Relaxed point defects in In9As8Te2Rb (I-4m2)

Each is one defect in a periodic cell, named by the atoms that it adds and removes. Nearby atoms may have rearranged, and its site needn't be the most stable one. Unless it was free, the lattice is the bulk crystal's, which may come from another functional.

In in place of one As atom (As47In55Rb6Te12, charge -2), relaxed in r2SCAN+rVV10:
120
Lattice="8.644 4.322 0 8.644 -8.644 0 -2.161 -2.161 -32.0062" pbc="T T T"
In 10.809 -6.484 -31.999
In 6.486 -2.162 -31.973
In 10.804 -2.179 -32.001
In 2.164 -2.141 -32.001
In 6.483 -8.647 -30.456
As 2.159 -4.321 -30.502
As 6.436 -4.332 -30.532
As 10.729 -4.329 -30.472
As 2.235 0.007 -30.47
As 6.528 0.009 -30.535
In 8.696 -8.657 -28.96
In 8.566 -4.355 -28.995
In 4.316 -4.336 -28.977
In 12.912 -4.306 -28.964
In 4.399 0.033 -28.995
In 8.646 0.015 -28.98
As 8.637 -2.172 -27.477
As 4.33 -2.149 -27.476
As 4.257 -6.468 -27.412
As 8.686 -6.481 -27.421
As 12.926 -6.483 -27.424
As 0.067 -2.176 -27.414
In 6.478 -6.487 -25.995
In 6.484 -2.16 -25.969
In 6.49 2.166 -25.997
In 10.807 -6.484 -25.898
In 2.202 -2.191 -25.922
In 10.764 -2.133 -25.921
As 6.485 -8.644 -24.451
As 2.163 -4.322 -24.37
As 6.487 -4.329 -24.446
As 10.815 -4.304 -24.405
As 2.158 -0.02 -24.404
As 6.484 0.009 -24.446
In 8.632 -8.655 -22.934
In 4.347 -4.336 -22.918
In 8.641 -4.321 -22.936
In 12.984 -4.309 -22.931
In 4.332 -0.003 -22.935
In 8.624 0.014 -22.917
As 4.345 -6.488 -21.385
As 8.641 -6.486 -21.414
As 12.976 -6.481 -21.414
As -0.016 -2.155 -21.388
As 4.335 -2.163 -21.407
As 8.638 -2.16 -21.408
In 6.501 -6.488 -19.884
In 10.809 -6.484 -19.92
In 2.166 -2.161 -19.914
In 6.487 -2.164 -19.892
In 10.806 -2.162 -19.913
In 6.473 2.159 -19.884
Te 6.482 -8.648 -18.095
Te 2.166 -4.324 -18.125
Te 6.484 -4.322 -18.102
Te 10.807 -4.325 -18.127
Te 2.165 0.001 -18.128
Te 6.479 -0.005 -18.101
Rb 4.319 -6.481 -16.015
Rb 8.644 -6.481 -16.005
Rb 12.965 -6.48 -16.012
Rb -0.001 -2.16 -16.009
Rb 4.319 -2.16 -16.013
Rb 8.646 -2.159 -16.007
Te 6.475 -4.316 -13.883
Te 10.807 -4.317 -13.878
Te 15.122 -4.32 -13.881
Te 2.166 0.006 -13.88
Te 6.477 0.001 -13.881
Te 10.809 0.007 -13.877
In 8.644 -8.642 -12.107
In 4.322 -4.32 -12.091
In 8.637 -4.316 -12.107
In 12.965 -4.317 -12.095
In 4.321 0.006 -12.092
In 8.641 0.004 -12.107
As 8.646 -6.479 -10.611
As 12.965 -6.477 -10.59
As 4.323 -2.157 -10.592
As 8.648 -2.156 -10.608
As 12.967 -2.16 -10.588
As 8.642 2.164 -10.608
In 6.495 -6.487 -9.077
In 10.796 -6.473 -9.076
In 2.154 -2.163 -9.078
In 6.494 -2.152 -9.08
In 10.8 -2.164 -9.071
In 6.489 2.166 -9.073
As 6.515 -4.32 -7.597
As 10.801 -4.32 -7.571
As 15.136 -4.32 -7.574
As 2.134 0.003 -7.596
As 6.488 0.005 -7.582
As 10.803 0 -7.583
In 4.348 -4.327 -6.091
In 12.97 -4.324 -6.051
In 4.3 0.006 -6.088
In 8.644 -8.642 -6.025
In 8.648 -4.325 -6.025
In 8.646 -0.001 -6.044
As 12.948 -6.497 -4.584
As 4.324 -2.162 -4.62
As 12.987 -2.147 -4.588
As 8.645 -6.483 -4.526
As 8.645 -2.155 -4.544
As 8.644 2.153 -4.545
In 2.196 -2.192 -3.054
In 6.45 -2.136 -3.051
In 6.468 -6.487 -2.999
In 10.821 -6.481 -2.998
In 10.837 -2.153 -3.047
In 6.454 2.148 -3.044
As 15.113 -4.358 -1.553
As 6.45 -4.28 -1.57
As 10.823 -4.287 -1.552
As 2.2 -0.047 -1.574
As 6.493 0.003 -1.525
As 10.799 -0.007 -1.527
In 8.67 -8.625 -0.048
In 8.626 -4.343 -0.042

In in place of one As atom (As47In55Rb6Te12, charge -1, atomic moments summing to 0.6 μB), relaxed in r2SCAN+rVV10:
120
Lattice="8.644 4.322 0 8.644 -8.644 0 -2.161 -2.161 -32.0062" pbc="T T T"
In 6.475 -6.386 -31.968
In 6.507 2.059 -31.974
In 6.477 -8.65 -30.462
As 2.158 -4.323 -30.501
As 10.661 -4.326 -30.514
As 6.429 -4.25 -30.479
As 6.533 -0.077 -30.482
As 2.3 0.001 -30.516
In 8.791 -8.655 -29.035
In 4.29 -4.324 -28.957
In 8.56 -4.332 -28.953
In 12.814 -4.311 -29.032
In 4.401 0.008 -28.957
In 8.668 -0.001 -28.957
As 8.665 -6.504 -27.457
As 12.94 -6.466 -27.458
As 0.042 -2.155 -27.45
As 4.275 -6.491 -27.448
As 4.318 -2.158 -27.445
As 8.646 -2.166 -27.442
In 6.476 -6.504 -25.99
In 6.486 2.179 -25.991
In 10.803 -6.49 -25.932
In 2.173 -2.18 -25.922
In 6.481 -2.163 -25.947
In 10.791 -2.152 -25.918
As 6.487 -4.342 -24.455
As 6.481 0.017 -24.455
As 6.483 -8.646 -24.442
As 2.161 -4.326 -24.393
As 10.811 -4.325 -24.42
As 2.157 -0.008 -24.42
In 8.637 -8.645 -22.927
In 4.342 -4.336 -22.925
In 8.64 -4.328 -22.936
In 12.975 -4.325 -22.926
In 4.328 -0.002 -22.936
In 8.625 0.009 -22.924
As 4.334 -6.49 -21.406
As 8.643 -6.484 -21.413
As 12.974 -6.489 -21.414
As -0.006 -2.157 -21.405
As 4.335 -2.165 -21.421
As 8.638 -2.163 -21.422
In 6.491 -6.486 -19.897
In 10.809 -6.485 -19.914
In 2.169 -2.163 -19.918
In 6.487 -2.164 -19.903
In 10.804 -2.161 -19.917
In 6.482 2.159 -19.895
Te 6.484 -8.646 -18.12
Te 2.16 -4.323 -18.138
Te 6.485 -4.323 -18.125
Te 10.804 -4.322 -18.139
Te 2.163 -0.003 -18.139
Te 6.485 -0.005 -18.124
Rb 4.321 -6.481 -16.008
Rb 8.642 -6.481 -16.006
Rb 12.967 -6.482 -16.007
Rb -0.001 -2.16 -16.007
Rb 4.32 -2.161 -16.006
Rb 8.645 -2.16 -16.006
Te 6.48 -4.317 -13.874
Te 10.806 -4.315 -13.87
Te 15.126 -4.318 -13.87
Te 2.165 0.006 -13.873
Te 6.478 0.003 -13.873
Te 10.808 0.005 -13.87
In 8.647 -8.639 -12.101
In 4.324 -4.316 -12.094
In 8.641 -4.314 -12.101
In 12.966 -4.315 -12.095
In 4.321 0.009 -12.094
In 8.642 0.007 -12.102
As 8.649 -6.476 -10.601
As 12.969 -6.475 -10.59
As 4.324 -2.154 -10.592
As 8.649 -2.153 -10.599
As 12.969 -2.155 -10.591
As 8.648 2.166 -10.598
In 6.492 -6.48 -9.08
In 10.806 -6.472 -9.077
In 2.162 -2.157 -9.076
In 6.49 -2.151 -9.079
In 10.806 -2.158 -9.076
In 6.49 2.168 -9.076
As 6.499 -4.317 -7.585
As 10.809 -4.315 -7.57
As 15.131 -4.317 -7.573
As 2.151 0.007 -7.582
As 6.487 0.008 -7.575
As 10.807 0.002 -7.574
In 4.337 -4.33 -6.071
In 4.314 0.012 -6.068
In 8.645 -8.641 -6.044
In 8.649 -4.321 -6.045
In 12.971 -4.32 -6.048
In 8.647 0 -6.049
As 12.944 -6.484 -4.553
As 4.324 -2.16 -4.591
As 12.992 -2.156 -4.555
As 8.644 -6.48 -4.541
As 8.648 -2.159 -4.547
As 8.641 2.161 -4.55
In 2.179 -2.171 -3.055
In 6.493 -6.481 -2.998
In 10.796 -6.483 -3
In 6.465 -2.157 -3.049
In 10.826 -2.164 -3.045
In 6.465 2.161 -3.042
As 6.48 -4.293 -1.527
As 10.796 -4.303 -1.527
As 15.145 -4.341 -1.527
As 2.171 -0.032 -1.537
As 6.487 -0.002 -1.542
As 10.805 -0.001 -1.544
In 12.971 -4.322 -0.023
In 4.331 0 -0.012
In 8.647 -0.003 -0.022
In 12.957 -0.003 -0.009

Te in place of one As atom (As95In108Rb12Te25, charge +1), relaxed in r2SCAN+rVV10:
240
Lattice="8.644 -12.966 0 8.644 12.966 0 -2.161 -2.161 32.0062" pbc="T T T"
In 8.623 -8.659 0.037
In 4.321 -4.323 0.016
In 8.625 -4.308 0.036
In 12.966 -4.328 0.038
In -0.001 0 0.012
In 4.321 -0.004 0.014
In 8.643 0 0.012
In 12.965 0.002 0.014
In 4.322 4.327 0.039
In 8.664 4.307 0.037
In 12.965 4.322 0.016
In 8.665 8.658 0.037
As 8.639 -10.817 1.537
As 4.321 -6.484 1.525
As 8.642 -6.484 1.523
As 4.324 -2.162 1.525
As 12.967 -2.158 1.526
As 8.642 -2.15 1.536
As 8.648 2.149 1.537
As 4.321 2.155 1.525
As 12.966 2.161 1.524
As 4.321 6.482 1.54
As 8.645 6.482 1.524
As 8.65 10.816 1.536
In 6.48 -6.484 3.043
In 10.796 -6.484 3.049
In 2.168 -2.157 3.049
In 6.48 -2.159 3.048
In 10.807 -2.159 3.046
In 15.128 -2.159 3.045
In 2.161 2.158 3.045
In 6.481 2.158 3.045
In 10.811 2.158 3.048
In 15.12 2.157 3.049
In 6.49 6.482 3.048
In 10.806 6.482 3.044
As 6.483 -8.645 4.55
As 6.484 -4.323 4.55
As 10.805 -4.321 4.55
As 6.484 4.319 4.55
As 6.485 8.645 4.549
As 10.807 8.644 4.55
As 10.805 -8.646 4.55
As 2.16 0.001 4.555
As 6.477 0 4.555
As 10.804 -0.001 4.555
As 15.121 -0.002 4.555
As 10.807 4.321 4.55
In 8.644 -8.646 6.063
In 4.323 -4.322 6.064
In 8.644 -4.321 6.064
In 12.967 -4.323 6.062
In -0.004 -0.001 6.065
In 4.318 0.001 6.069
In 8.64 -0.001 6.065
In 12.962 -0.003 6.07
In 4.323 4.32 6.063
In 8.646 4.32 6.063
In 12.967 4.32 6.066
In 8.646 8.645 6.063
As 8.646 -10.805 7.57
As 4.324 -6.484 7.569
As 8.646 -6.483 7.568
As 4.319 -2.162 7.571
As 8.641 -2.161 7.57
As 12.963 -2.165 7.571
As 4.325 2.162 7.572
As 8.647 2.161 7.57
As 12.969 2.16 7.572
As 4.324 6.482 7.567
As 8.645 6.483 7.567
As 8.641 10.805 7.57
In 6.487 -10.806 9.08
In 6.485 -6.483 9.078
In 10.807 -6.484 9.077
In 2.158 -2.162 9.079
In 6.48 -2.162 9.079
In 10.802 -2.162 9.079
In 15.124 -2.162 9.08
In 2.163 2.161 9.079
In 6.487 2.16 9.08
In 10.807 2.16 9.079
In 6.484 6.482 9.077
In 10.806 6.482 9.077
As 6.485 -8.644 10.582
As 10.804 -8.644 10.582
As 2.16 -4.323 10.581
As 6.483 -4.323 10.582
As 10.804 -4.324 10.582
As 2.162 0 10.582
As 6.484 -0.001 10.582
As 10.806 -0.001 10.582
As 15.129 -0.002 10.583
As 6.484 4.322 10.582
As 10.804 4.322 10.581
As 6.482 8.643 10.582
In 8.644 -8.644 12.087
In 4.321 -4.322 12.085
In 8.644 -4.32 12.086
In 12.965 -4.323 12.086
In 0.002 -0.001 12.086
In 4.323 -0.002 12.086
In 8.646 -0.001 12.086
In 12.967 -0.002 12.085
In 4.322 4.319 12.084
In 8.644 4.322 12.086
In 12.966 4.318 12.083
In 8.643 8.646 12.085
Te 4.326 -6.487 13.849
Te 8.644 -10.805 13.853
Te 8.647 -6.481 13.854
Te 0.001 -2.161 13.854
Te 4.325 -2.162 13.853
Te 8.646 -2.161 13.854
Te 12.969 -2.162 13.853
Te 4.321 2.159 13.852
Te 8.641 2.161 13.853
Te 12.968 2.159 13.852
Te 4.323 6.48 13.851
Te 8.644 6.484 13.852
Rb 6.483 -8.644 15.993
Rb 10.807 -8.644 15.993
Rb 2.162 -4.325 15.992
Rb 6.484 -4.323 15.994
Rb 10.805 -4.325 15.993
Rb 2.161 0.005 15.991
Rb 6.483 0.002 15.993
Rb 10.804 0.003 15.991
Rb 15.128 0.001 15.993
Rb 6.482 4.323 15.992
Rb 10.807 4.322 15.991
Rb 6.484 8.643 15.994
Te 8.644 -10.805 18.138
Te 4.321 -6.485 18.136
Te 8.646 -6.483 18.14
Te 0.003 -2.16 18.13
Te 4.321 -2.158 18.13
Te 8.647 -2.163 18.131
Te 12.965 -2.163 18.131
Te 4.325 2.161 18.139
Te 8.646 2.161 18.137
Te 12.967 2.161 18.139
Te 4.323 6.483 18.137
Te 8.646 6.482 18.139
In 6.484 -10.806 19.905
In 2.163 -6.483 19.907
In 6.482 -6.483 19.904
In 10.807 -6.473 19.905
In 2.161 -2.168 19.901
In 6.483 -2.16 19.892
In 10.805 -2.156 19.902
In 15.128 -2.16 19.891
In 2.162 2.151 19.902
In 6.485 2.16 19.905
In 10.806 2.161 19.906
In 6.483 6.483 19.904
As 6.475 -12.972 21.408
As 6.482 -8.644 21.42
As 10.804 -8.645 21.404
As 2.16 -4.323 21.42
As 6.47 -4.317 21.406
As 10.804 -4.316 21.42
As 2.164 -0.006 21.418
As 6.496 -0.005 21.409
As 10.808 0.001 21.419
As 6.484 4.322 21.419
As 10.805 4.321 21.419
As 6.493 8.649 21.406
In 4.32 -8.644 22.927
In 8.652 -8.645 22.907
In 4.319 -4.324 22.927
In 8.628 -4.3 22.904
In 12.979 -4.3 22.904
In -0.009 -0.022 22.905
In 4.337 -0.021 22.906
In 8.649 0.001 22.926
In 12.967 0.001 22.927
In 4.313 4.322 22.906
In 8.645 4.322 22.927
In 8.644 8.642 22.926
As 8.61 -10.815 24.414
As 4.32 -6.484 24.441
As 8.609 -6.474 24.413
As 0.003 -2.165 24.441
As 4.322 -2.164 24.443
As 8.647 -2.159 24.442
As 12.966 -2.159 24.443
As 4.353 2.152 24.414
As 8.644 2.161 24.441
As 12.965 2.162 24.441
As 4.352 6.492 24.413
As 8.642 6.481 24.442
In 10.802 -6.28 25.812
In 2.159 1.959 25.813
In 6.485 -2.161 25.945
In 15.13 -2.162 25.946
In 6.469 -10.827 25.962
In 2.159 -6.486 25.952
In 6.469 -6.465 25.962
In 2.162 -2.196 25.952
In 10.806 -2.129 25.952
In 6.493 2.14 25.961
In 10.804 2.163 25.952
In 6.491 6.5 25.961
As 6.472 -12.977 27.472
As 6.448 -8.646 27.452
Te 10.804 -8.644 27.466
As 2.163 -4.339 27.476
As 6.474 -4.313 27.47
As 10.806 -4.281 27.49
As 2.16 -0.042 27.488
As 6.491 -0.01 27.471
As 10.804 0.014 27.475
As 6.518 4.32 27.452
As 10.805 4.322 27.462
As 6.496 8.652 27.469
In 4.299 -8.645 28.994
In 0.007 -4.326 28.992
In 4.319 -4.325 28.992
In 8.625 -4.31 28.98
In 12.989 -4.31 28.98
In -0.02 -0.014 28.981
In 4.339 -0.014 28.981
In 8.647 -0.001 28.992
In 12.959 -0.001 28.992
In 8.667 4.319 28.993
In 8.446 -8.646 29.132
In 4.52 4.323 29.132
As 4.321 -10.806 30.502
As 8.638 -10.841 30.53
As 4.321 -6.484 30.503
As 8.639 -6.45 30.529
As 0 -2.164 30.502
As 4.32 -2.164 30.502
As 8.644 -2.161 30.503
As 12.964 -2.162 30.503
As 4.327 2.126 30.529
As 8.644 2.159 30.502
As 4.328 6.517 30.53
As 8.645 6.48 30.502

One Rb vacancy (As96In108Rb11Te24, charge -1), relaxed in r2SCAN+rVV10:
239
Lattice="8.644 -12.966 0 8.644 12.966 0 -2.161 -2.161 32.0062" pbc="T T T"
In 8.644 -8.644 -0.002
In 4.322 -4.323 0
In 8.644 -4.323 0
In 12.966 -4.323 0
In -0.001 0 0.001
In 4.321 0 0
In 8.643 0 0.001
In 12.965 0 0
In 4.321 4.323 -0.003
In 8.643 4.322 -0.002
In 12.965 4.323 -0.003
In 8.644 8.643 0
As 8.642 -10.804 1.51
As 4.322 -6.484 1.511
As 8.644 -6.484 1.51
As 4.323 -2.161 1.511
As 8.646 -2.162 1.511
As 12.967 -2.161 1.511
As 4.32 2.162 1.509
As 8.642 2.162 1.51
As 12.965 2.162 1.509
As 4.321 6.482 1.51
As 8.644 6.482 1.51
As 8.646 10.804 1.511
In 6.483 -6.485 3.023
In 10.804 -6.485 3.024
In 2.163 -2.161 3.025
In 6.484 -2.161 3.023
In 10.806 -2.161 3.025
In 15.128 -2.161 3.023
In 2.159 2.161 3.023
In 6.481 2.161 3.023
In 10.803 2.16 3.022
In 15.125 2.161 3.023
In 6.482 6.481 3.023
In 10.804 6.481 3.023
As 6.486 -8.645 4.533
As 10.807 -8.645 4.533
As 6.484 -4.323 4.531
As 10.806 -4.324 4.532
As 2.158 0.001 4.532
As 6.48 0 4.531
As 10.802 0.001 4.534
As 15.124 0 4.531
As 6.484 4.321 4.533
As 10.807 4.32 4.532
As 6.484 8.643 4.531
As 10.806 8.642 4.533
In 8.647 -8.646 6.048
In 4.324 -4.324 6.047
In 8.645 -4.324 6.047
In 12.967 -4.324 6.046
In -0.004 0 6.046
In 4.319 0 6.047
In 8.639 0 6.047
In 12.964 0 6.047
In 4.324 4.319 6.049
In 8.646 4.32 6.046
In 12.969 4.319 6.047
In 8.644 8.642 6.047
As 8.648 -10.807 7.555
As 4.327 -6.487 7.555
As 8.647 -6.484 7.554
As 4.319 -2.163 7.552
As 8.644 -2.161 7.552
As 12.962 -2.162 7.552
As 4.322 2.158 7.555
As 8.644 2.161 7.555
As 12.971 2.161 7.556
As 4.323 6.482 7.554
As 8.643 6.48 7.555
As 8.644 10.804 7.551
In 6.49 -10.802 9.073
In 6.488 -6.491 9.074
In 10.807 -6.481 9.075
In 2.159 -2.159 9.07
In 6.481 -2.163 9.065
In 10.803 -2.166 9.071
In 15.125 -2.163 9.063
In 2.164 2.154 9.076
In 6.483 2.164 9.073
In 10.807 2.159 9.066
In 6.482 6.475 9.073
In 10.807 6.48 9.066
As 6.505 -8.647 10.587
As 10.805 -8.646 10.57
As 2.161 -4.325 10.57
As 6.483 -4.322 10.566
As 10.806 -4.32 10.579
As 2.162 -0.007 10.58
As 6.485 -0.003 10.567
As 10.807 -0.001 10.572
As 15.128 -0.004 10.566
As 6.463 4.319 10.587
As 10.805 4.319 10.573
As 6.484 8.643 10.565
In 8.67 -8.647 12.119
In 4.325 -4.316 12.083
In 8.638 -4.341 12.093
In 12.974 -4.343 12.093
In -0.005 0.016 12.093
In 4.33 0.018 12.094
In 8.642 -0.009 12.083
In 12.972 -0.009 12.084
In 4.297 4.319 12.116
In 8.636 4.318 12.079
In 12.976 4.318 12.077
In 8.641 8.65 12.082
Te 4.33 -6.486 13.845
Te 8.693 -6.477 13.849
Te 8.638 2.158 13.849
Te 12.971 2.159 13.847
Te 4.275 6.486 13.849
Te 8.637 6.482 13.847
Te 8.691 -10.815 13.851
Te 0.006 -2.161 13.855
Te 4.318 -2.16 13.856
Te 8.649 -2.164 13.856
Te 12.962 -2.165 13.856
Te 4.273 2.153 13.851
Rb 6.593 -8.645 15.985
Rb 10.805 -4.433 16.022
Rb 2.163 -4.309 16.004
Rb 6.496 -4.332 16.003
Rb 6.47 0.009 16.003
Rb 10.805 -0.015 16.007
Rb 15.139 0.007 16.003
Rb 2.162 0.108 16.023
Rb 6.374 4.323 15.985
Rb 10.807 4.32 16.014
Rb 6.471 8.634 16.003
Te 8.64 -10.755 18.15
Te 4.324 -2.155 18.15
Te 12.968 -2.166 18.15
Te 4.326 -6.493 18.153
Te 8.641 -6.536 18.15
Te 0.001 -2.156 18.151
Te 8.645 -2.166 18.15
Te 4.331 2.214 18.152
Te 8.642 2.172 18.154
Te 12.971 2.17 18.153
Te 4.329 6.434 18.151
Te 8.642 6.471 18.154
In 6.507 -10.813 19.912
In 2.162 -6.482 19.919
In 6.507 -6.477 19.911
In 10.806 -6.511 19.886
In 2.162 -2.152 19.922
In 6.484 -2.162 19.924
In 10.806 -2.172 19.923
In 15.127 -2.162 19.925
In 2.162 2.185 19.884
In 6.462 2.153 19.913
In 10.807 2.159 19.918
In 6.462 6.489 19.912
As 6.484 -12.968 21.437
As 6.478 -8.645 21.423
As 10.804 -8.646 21.432
As 2.16 -4.319 21.433
As 6.48 -4.322 21.436
As 10.804 -4.345 21.415
As 2.164 0.021 21.414
As 6.488 -0.002 21.437
As 10.808 -0.005 21.431
As 6.487 4.321 21.424
As 10.804 4.321 21.433
As 6.484 8.644 21.436
In 4.325 -8.645 22.934
In 8.639 -8.644 22.928
In 4.321 -4.321 22.941
In 8.648 -4.327 22.931
In 12.959 -4.326 22.93
In 0.009 0.002 22.931
In 4.319 0.002 22.931
In 8.648 -0.003 22.941
In 12.968 -0.004 22.941
In 4.324 4.321 22.928
In 8.639 4.322 22.935
In 8.643 8.645 22.941
As 8.643 -10.804 24.448
As 8.642 -6.486 24.449
As 8.649 -2.167 24.45
As 4.321 2.162 24.448
As 4.32 6.48 24.448
As 4.319 -6.485 24.452
As 0.005 -2.158 24.451
As 4.323 -2.158 24.451
As 12.966 -2.167 24.45
As 8.644 2.161 24.452
As 12.964 2.161 24.452
As 8.643 6.481 24.453
In 6.483 -10.807 25.957
In 2.159 -6.482 25.961
In 6.481 -6.484 25.957
In 10.803 -6.484 25.956
In 2.165 -2.16 25.96
In 6.487 -2.162 25.955
In 10.808 -2.164 25.96
In 15.13 -2.162 25.956
In 2.16 2.16 25.955
In 6.481 2.158 25.957
In 10.804 2.158 25.961
In 6.479 6.482 25.957
As 6.481 -12.968 27.471
As 6.483 -8.645 27.471
As 10.805 -8.645 27.47
As 2.163 -4.321 27.474
As 6.485 -4.323 27.471
As 10.806 -4.325 27.473
As 2.16 0.001 27.473
As 6.482 -0.003 27.471
As 10.804 -0.003 27.474
As 6.483 4.321 27.471
As 10.805 4.321 27.472
As 6.485 8.643 27.471
In 4.323 -8.644 28.98
In 8.645 -8.644 28.979
In 0.001 -4.322 28.982
In 4.325 -4.323 28.982
In 8.645 -4.323 28.981
In 12.969 -4.323 28.981
In -0.003 -0.002 28.981
In 4.321 -0.002 28.981
In 8.641 -0.002 28.982
In 12.965 -0.002 28.982
In 4.322 4.322 28.979
In 8.644 4.322 28.98
As 4.322 -10.805 30.493
As 8.643 -10.805 30.492
As 4.322 -6.484 30.495
As 8.644 -6.484 30.494
As -0.001 -2.161 30.495
As 4.321 -2.162 30.495
As 8.643 -2.163 30.495
As 12.965 -2.163 30.495
As 4.321 2.161 30.492
As 8.643 2.16 30.492
As 4.322 6.482 30.494
As 8.644 6.483 30.494
